Relaxed structures from a DFT study of these cases:
- an inhibitor layer of FC6H4NH2 (bound by FC6H4NH2 + OH* → C6H5NF* + H2O) on amorphous SiO2 with 4.1 OH per nm²
- a full inhibitor layer of FC6H4NH2 (bound by FC6H4NH2 + OH* → C6H5NF* + H2O) on amorphous SiO2 with 4.1 OH per nm²

They can include metastable forms and reference structures, such as a clean host or a free molecule. Learned potentials proposed many of the starting structures, and made any amorphous part.

A slab (C24F4H28N4O56Si29), relaxed in r2SCAN+rVV10 with the first 34 atoms held:
145
Lattice="12.0481 0 0 -0.1842 12.0409 0 0 0 30" pbc="T T F"
H 6.495 8.504 6
H 1.397 2.37 6.221
H 5.891 4.253 6.189
H 11.44 11.547 6.235
O 0.269 11.591 6.618
O 0.771 2.226 6.933
O 8.161 3.645 7.092
H 10.633 4.226 7.212
Si 6.606 3.958 7.436
Si 6.571 8.685 7.449
Si 0.771 0.764 7.654
O 7.192 10.182 7.744
H 2.94 4.14 7.884
Si 9.444 3.98 8.027
O 5.941 2.668 8.148
O 7.549 7.546 8.092
O 5.076 8.57 8.086
O 2.237 0.405 8.21
O 6.488 5.182 8.481
O 9.145 0.083 8.704
O 11.695 0.874 8.784
O 9.067 5.368 8.81
O 3.884 10.753 8.875
O 9.703 2.679 8.951
Si 7.654 6.183 8.968
Si 7.948 10.878 9.001
Si 3.326 0.06 9.346
Si 10.2 1.178 9.301
Si 4.285 9.267 9.312
O 8.806 9.659 9.647
O 2.968 8.441 9.835
O 6.863 11.426 10.101
O 5.329 9.28 10.562
O 2.308 11.819 10.685
Si 3.018 4.298 9.328
O 3.033 5.894 9.45
O 4.472 1.162 9.662
Si 5.365 2.514 9.663
O 4.38 3.741 9.993
O 1.803 3.602 10.15
O 7.312 6.453 10.519
Si 2.858 7.017 10.567
O 6.548 2.632 10.773
O 10.345 1.106 10.909
Si 9.207 9.485 11.213
O 1.408 6.754 11.257
O 10.677 10.042 11.511
O 11.741 3.272 11.57
O 4.136 7.03 11.579
Si 1.311 3.313 11.668
O 9.019 7.972 11.721
Si 7.099 11.487 11.71
O 9.039 3.173 11.809
Si 10.455 2.364 11.938
Si 7.673 7.089 11.949
Si 4.971 8.398 11.922
Si 7.591 2.446 12.001
Si 2.02 0.283 12.139
O 7.928 0.869 12.052
O 8.176 10.359 12.098
O 1.976 1.922 12.219
O 0.34 11.809 12.381
O 6.419 7.977 12.503
O 1.729 4.567 12.647
Si 1.195 6.114 12.739
O 5.871 11.266 12.742
Si 11.393 10.638 12.836
O 3.984 9.242 12.878
O 8.006 5.967 13.05
O 2.785 11.611 13.239
O 10.74 1.856 13.441
O 11.744 6.057 13.375
O 0.142 9.36 13.43
O 7.011 2.808 13.468
O 1.924 7.237 13.668
O 10.343 11.322 13.881
Si 3.365 10.272 13.965
H 7.866 10.025 14.203
H 6.094 4.839 14.273
Si 1.129 8.483 14.375
Si 5.925 11.316 14.393
Si 10.203 0.768 14.519
H 3.774 4.063 14.532
Si 8.398 6.117 14.623
H 1.031 1.693 14.657
O 8.651 1.097 14.779
Si 7.252 1.933 14.847
O 9.746 7.02 14.799
O 6.1 0.801 14.896
C 5.421 5.399 14.91
Si 11.275 6.505 14.883
O 2.251 9.52 14.88
N 7.258 10.397 14.919
O 4.541 10.708 14.96
C 4.121 4.947 15.05
O 8.719 4.615 15.164
H 3.404 1.422 15.382
O 0.141 7.744 15.441
H 9.657 4.528 15.465
N 7.193 6.937 15.489
C 1.259 1.23 15.611
H -0.066 4.386 15.55
C 5.86 6.541 15.59
H 9.616 9.391 15.578
N 11.325 5.089 15.868
C 3.267 5.657 15.864
N 10.926 0.967 16.049
C 2.585 1.099 16.012
F 1.982 5.224 15.981
H 7.44 7.768 16.009
O 7.078 2.801 16.18
H 7.592 3.624 16.159
C 7.795 10.351 16.207
C 0.214 0.803 16.437
C 4.955 7.251 16.384
C 9.059 9.785 16.419
C 3.648 6.805 16.528
H 10.274 0.864 16.816
H 5.282 8.148 16.9
H 2.935 7.338 17.144
C 2.855 0.545 17.248
H 6.111 11.303 17.18
C 11.242 5.11 17.287
C 7.093 10.862 17.309
H 9.953 6.84 17.376
H 0.449 3.381 17.534
F 4.138 0.413 17.645
C 0.526 0.255 17.687
C 9.615 9.731 17.691
C 10.479 6.078 17.94
H 10.596 9.299 17.853
C 11.897 4.132 18.035
C 1.846 0.127 18.097
H 11.588 11.968 18.34
C 7.648 10.817 18.581
C 8.9 10.252 18.753
H 1.911 11.745 19.062
C 10.38 6.08 19.326
C 11.794 4.121 19.418
H 7.112 11.212 19.434
H 9.796 6.83 19.845
H 0.251 3.37 20.011
C 11.038 5.099 20.041
F 9.438 10.206 19.992
F 10.943 5.093 21.384
